Relaxed surfaces of InMgO2 (R-3m)

Miller indices refer to the conventional cell with roughly a = 3.1 Å, c = 18.8 Å. A slab's termination, or an adsorbate's site, needn't be the most stable one. Unless it was free, the lattice is the bulk crystal's, which may come from another functional.

A (11-23) slab (14 In, 14 Mg and 28 O atoms), relaxed in r2SCAN with the first 22 atoms held:
56
Lattice="5.52 0 0 -1.84 12.6143 0 0 0 25.1326" pbc="T T F"
O 0 0.337 10.762
O -0.92 6.644 10.762
Mg 3.68 1.342 11.024
Mg 2.76 7.649 11.024
O 1.84 2.347 11.287
O 0.92 8.654 11.287
In 1.84 4.294 11.795
In 0.92 10.601 11.795
O 1.84 6.241 12.304
O 0.92 12.548 12.304
Mg 0.92 0.939 12.566
Mg 0 7.246 12.566
O 4.6 1.944 12.829
O 3.68 8.252 12.829
In 4.6 3.892 13.337
In 3.68 10.199 13.337
O 4.6 5.839 13.846
O 3.68 12.146 13.846
Mg 3.68 0.537 14.108
Mg 2.76 6.844 14.108
O 1.84 1.542 14.371
O 0.92 7.849 14.371
In -0.337 6.112 6.7
O -0.196 1.504 7.714
O -0.889 7.793 7.672
O 3.834 4.732 8.034
In 2.235 12.59 8.004
Mg 3.908 2.743 8.295
Mg 3.106 8.799 8.285
In 1.943 5.48 8.475
O 2.387 10.686 8.452
O 2.719 1.233 8.899
O 1.904 7.453 9.053
Mg 0.867 1.68 9.59
Mg 0.032 8.033 9.578
In -0.441 4.88 9.933
O 4.021 9.149 9.957
O 4.705 2.897 10.056
In 3.337 10.944 10.498
In 2.182 3.549 14.633
O 0.815 11.597 15.077
O 1.5 5.345 15.176
In 0.442 9.614 15.197
Mg 0.973 0.199 15.543
Mg -0.031 6.46 15.555
O 3.617 7.041 16.079
O 4.641 0.645 16.234
O 3.135 3.807 16.677
In 3.577 9.013 16.657
Mg 2.415 5.694 16.848
Mg 1.611 11.75 16.838
In 3.285 1.903 17.128
O 1.687 9.761 17.098
O 2.036 0.375 17.419
O 0.889 6.698 17.461
In 0.336 8.38 18.431

A (11-23) slab (14 In, 14 Mg and 28 O atoms, net moment 0.5 μB), relaxed in r2SCAN with the first 20 atoms held:
56
Lattice="5.52 0 0 -1.84 12.6143 0 0 0 24.8701" pbc="T T F"
O 1.84 3.957 10.516
O 0.92 10.265 10.516
In 1.84 5.905 11.024
In 0.92 12.212 11.024
O 2.76 1.544 11.533
O 1.84 7.852 11.533
Mg 0.92 2.55 11.795
Mg 0 8.857 11.795
O 4.6 3.555 12.058
O 3.68 9.862 12.058
In 4.6 5.502 12.566
In 3.68 11.809 12.566
O 0 1.142 13.075
O -0.92 7.449 13.075
Mg 3.68 2.147 13.337
Mg 2.76 8.454 13.337
O 1.84 3.152 13.6
O 0.92 9.459 13.6
In 1.84 5.099 14.108
In 0.92 11.406 14.108
O 1.685 5.06 7.245
O 0.761 11.364 7.24
Mg 3.228 4.008 7.421
Mg 2.305 10.317 7.429
O 2.305 2.413 7.844
O 1.384 8.719 7.851
In 2.519 0.465 8.285
In 1.576 6.772 8.281
O 4.56 4.457 8.686
O 3.625 10.749 8.715
Mg 0.82 3.499 8.778
Mg -0.102 9.81 8.783
O -0.198 2.025 9.703
O -1.106 8.324 9.706
In 4.524 6.263 9.807
In 3.632 12.579 9.812
Mg 3.65 2.973 10.391
Mg 2.744 9.297 10.388
O 2.886 0.82 14.579
Mg 0.232 7.976 14.594
Mg 1.105 1.655 14.676
O 2.069 7.177 14.818
In -1.3 11.451 15.86
O 0.802 4.989 16.082
O 0.113 0.812 16.175
Mg 3.713 0.953 16.324
O 3.369 2.835 16.513
O 0.134 8.291 16.526
O 0.9 11.536 16.49
In 4.412 4.456 16.607
In 1.646 6.689 16.913
O 3.543 10.078 17.21
O 3.69 6.212 17.281
In 1.48 9.785 17.342
Mg 4.01 8.17 17.574
O 2.136 8.118 18.367

A (10-11) slab (16 In, 16 Mg and 32 O atoms), relaxed in r2SCAN with the first 20 atoms held:
64
Lattice="6.374 0 0 0 12.3429 0 0 0 25.2567" pbc="T T F"
Mg 0 4.114 11.564
Mg 3.187 4.114 11.564
Mg 1.593 10.286 11.564
Mg 4.78 10.286 11.564
O 1.593 3.224 12.628
O 4.78 3.224 12.628
O 0 9.396 12.628
O 3.187 9.396 12.628
In 1.593 1.234 12.928
In 4.78 1.234 12.928
In 0 7.406 12.928
In 3.187 7.406 12.928
O 0 5.416 13.228
O 3.187 5.416 13.228
O 1.593 11.587 13.228
O 4.78 11.587 13.228
Mg 1.593 4.526 14.293
Mg 4.78 4.526 14.293
Mg 0 10.697 14.293
Mg 3.187 10.697 14.293
In 3.215 5.584 6.011
In 1.567 11.77 6.002
In 0.033 5.273 6.474
In 4.751 11.445 6.473
O 1.594 0.094 8.038
O 0.007 3.815 7.97
O 3.189 6.269 8.04
O 4.774 9.989 7.97
O 4.81 0.745 8.081
O 6.346 6.916 8.082
Mg 4.965 3.048 9.138
Mg 6.19 9.221 9.138
Mg 1.394 3.281 9.242
Mg 3.386 9.453 9.242
In 6.362 0.247 9.34
In 3.181 0.448 9.318
In 4.795 6.419 9.342
In 1.601 6.62 9.32
O 3.124 2.484 9.697
O 1.656 8.656 9.699
O 0.055 2.123 10.256
O 4.726 8.296 10.256
O 4.794 4.695 10.385
O 1.575 4.9 10.432
O 6.361 10.868 10.386
O 3.206 11.073 10.433
In 3.175 1.823 15.287
In 1.606 7.994 15.287
In 0.006 1.677 15.447
In 4.775 7.849 15.447
O 6.326 3.779 15.502
O 3.227 3.857 15.494
O 1.553 10.028 15.493
O 4.828 9.95 15.502
O 1.575 6.117 16.07
O 3.206 12.289 16.07
O 4.782 6.157 16.7
O 6.372 12.328 16.7
Mg 0.09 5.153 16.922
Mg 3.081 5.201 16.939
Mg 4.691 11.325 16.922
Mg 1.7 11.372 16.938
O 1.587 4.847 18.138
O 3.194 11.018 18.138

A (01-15) slab (20 In, 20 Mg and 40 O atoms, net moment 0.1 μB), relaxed in r2SCAN with the first 20 atoms held:
80
Lattice="6.374 0 0 0 15.2841 0 0 0 25.3599" pbc="T T F"
In 1.593 4.319 11.578
In 4.78 4.319 11.578
In 0 11.961 11.578
In 3.187 11.961 11.578
O 0 1.051 12.571
O 3.187 1.051 12.571
O 1.593 8.693 12.571
O 4.78 8.693 12.571
Mg 0 7.31 12.68
Mg 3.187 7.31 12.68
Mg 1.593 14.952 12.68
Mg 4.78 14.952 12.68
O 1.593 5.926 12.789
O 4.78 5.926 12.789
O 0 13.568 12.789
O 3.187 13.568 12.789
In 0 2.658 13.782
In 3.187 2.658 13.782
In 1.593 10.3 13.782
In 4.78 10.3 13.782
In 6.069 8.746 7.21
O 4.956 10.41 7.604
In 4.917 0.582 7.715
O 1.412 9.579 7.912
O 1.901 12.26 7.865
O 6.177 2.205 8.046
Mg 3.062 10.649 8.139
O 3.294 1.732 8.319
O 2.909 4.488 8.277
Mg 1.66 2.836 8.418
Mg 0.254 11.16 8.488
Mg 4.608 3.319 8.71
In 5.857 6.647 8.888
In 1.662 13.845 9.051
In 4.461 13.644 9.449
In 2.722 6.087 9.457
O 6.321 12.779 9.633
O 5.724 4.815 9.663
O 4.187 7.456 9.911
O 1.115 7.247 10.056
O 3.094 10.274 10.175
O 6.273 10.203 10.338
O 1.555 0 10.418
O 1.505 2.681 10.388
Mg 3.149 1.313 10.519
Mg 1.517 9.142 10.522
O 4.789 0.021 10.567
Mg 6.314 1.367 10.595
O 4.663 2.608 10.566
Mg 4.643 9.218 10.655
O 0.045 6.949 14.705
Mg 0.133 13.248 14.687
Mg 2.948 13.218 14.732
Mg 1.536 5.576 14.772
Mg 4.769 5.703 14.773
O 1.502 14.697 14.77
O 3.161 4.336 14.976
O 3.158 7.07 15.109
O 6.231 4.239 15.156
O 1.473 11.972 15.239
O 4.752 12.986 15.495
O 3.79 1.606 15.641
O 5.122 9.627 15.851
In 2.847 9.245 16.088
In 2.209 0.4 16.4
In 6.357 7.971 16.435
Mg 2.872 3.449 16.77
O 1.157 2.091 16.866
Mg 4.904 11.347 16.854
In 5.447 1.611 17.175
Mg 6.143 4.62 17.152
O 1.727 5.055 17.224
O 5.115 6.377 17.177
In 3.026 6.627 17.24
Mg 1.728 12.234 17.276
O 3.106 10.849 17.405
O 2.85 13.961 17.351
In 5.005 14.126 17.38
O 4.685 3.4 17.708
O 6.193 12.479 17.797

A (0001) slab (4 In, 4 Mg and 8 O atoms, net moment 2.1 μB), relaxed in r2SCAN with the first 6 atoms held:
16
Lattice="3.187 0 0 0 5.52 0 0 0 26.545" pbc="T T F"
O 0 1.84 11.26
O 1.593 4.6 11.26
In 0 1.84 13.273
In 1.593 4.6 13.273
O 0 1.84 15.285
O 1.593 4.6 15.285
In 0 1.644 7.857
O 1.593 2.613 8.999
O 0 0.079 9.195
Mg 0 3.769 10.156
Mg 1.593 0.874 10.309
Mg 1.593 2.806 16.236
Mg 0 5.431 16.389
O 0 3.601 17.35
O 1.593 1.067 17.546
In 0 2.036 18.688
